Relaxed structures: In0.5Al0.5As/In0.25Ga0.75As0.25Sb0.75 on InP(001)

Each layer is strained to the substrate's lattice, and an alloy is one quasirandom cell.

A superlattice of the two layers (Al12As32Ga17In19Sb16), relaxed in r2SCAN:
96
Lattice="8.3226 0 0 0 8.3226 0 0 0 36.4777" pbc="T T T"
Al 4.178 8.286 0.54
Al 4.211 4.182 0.558
In 8.321 8.272 0.734
Al 8.271 4.193 0.764
As 2.128 4.16 1.929
As 2.25 0 2.059
As 6.185 4.273 2.075
As 6.083 8.207 2.127
In 2.154 2.121 3.584
In 6.18 2.097 3.576
In 2.152 6.2 3.584
Al 6.18 6.22 3.582
As 8.219 6.24 4.955
As 0.003 2.075 5.071
As 4.28 6.127 5.134
As 4.169 2.184 5.247
Al 4.197 4.191 6.644
In 8.283 4.194 6.606
In 4.195 8.284 6.642
In 8.284 8.282 6.605
As 2.18 4.275 8.045
As 6.136 4.163 8.16
As 2.07 8.216 8.152
As 6.249 0.001 8.267
In 2.117 2.111 9.561
Al 6.21 2.11 9.567
Al 2.114 6.216 9.553
Al 6.212 6.215 9.56
As 0.001 6.135 10.853
As 8.216 2.183 10.967
As 4.164 6.252 10.983
As 4.275 2.071 11.093
Al 4.182 4.193 12.383
Al 8.299 4.195 12.357
Al 4.203 8.291 12.434
In 8.274 8.286 12.384
As 2.068 4.167 13.672
As 6.251 4.281 13.749
As 2.163 0.005 13.796
As 6.153 8.225 13.956
In 2.078 2.124 15.321
In 6.244 2.174 15.328
In 2.079 6.21 15.323
Al 6.239 6.167 15.323
As 4.268 6.125 16.779
As 8.212 6.147 16.806
As 0.003 2.188 16.925
As 4.156 2.207 16.893
Ga 0.05 4.209 18.348
Ga 4.113 4.206 18.307
In 4.267 8.296 18.257
In 8.187 8.295 18.345
As 2.113 4.283 19.758
Sb 6.212 4.156 19.882
Sb 2.106 8.219 19.92
As 6.182 0.009 20.035
Ga 6.154 2.024 21.446
In 2.173 2.215 21.385
Ga 2.181 6.122 21.427
Ga 6.146 6.298 21.407
As 4.185 6.215 22.898
Sb 8.306 6.215 22.897
As 4.243 2.081 22.99
Sb 8.252 2.078 23.001
Ga 4.215 4.173 24.338
Ga 4.194 8.286 24.344
Ga 8.276 4.183 24.508
Ga 8.308 8.274 24.503
Sb 2.119 4.225 25.931
Sb 6.205 4.169 26.044
Sb 2.123 8.236 25.958
Sb 6.218 8.315 26.083
Ga 2.091 6.227 27.614
Ga 6.232 6.204 27.644
In 2.082 2.073 27.651
Ga 6.235 2.125 27.66
Sb -0.001 6.179 29.216
Sb 4.16 6.181 29.2
Sb 4.243 2.161 29.325
Sb 8.238 2.16 29.352
Ga 4.097 4.215 30.905
Ga 0.065 4.216 30.977
In 4.28 8.29 30.959
In 8.17 8.286 31.023
As 2.131 4.253 32.388
Sb 6.192 4.194 32.483
Sb 2.098 8.248 32.595
As 6.185 8.313 32.733
Ga 2.203 6.109 34.042
Ga 6.125 2.06 34.068
In 2.194 2.233 34.085
Ga 6.126 6.276 34.095
Sb 0.015 6.123 35.496
Sb 8.217 2.177 35.612
As 4.155 6.211 35.584
As 4.27 2.091 35.691
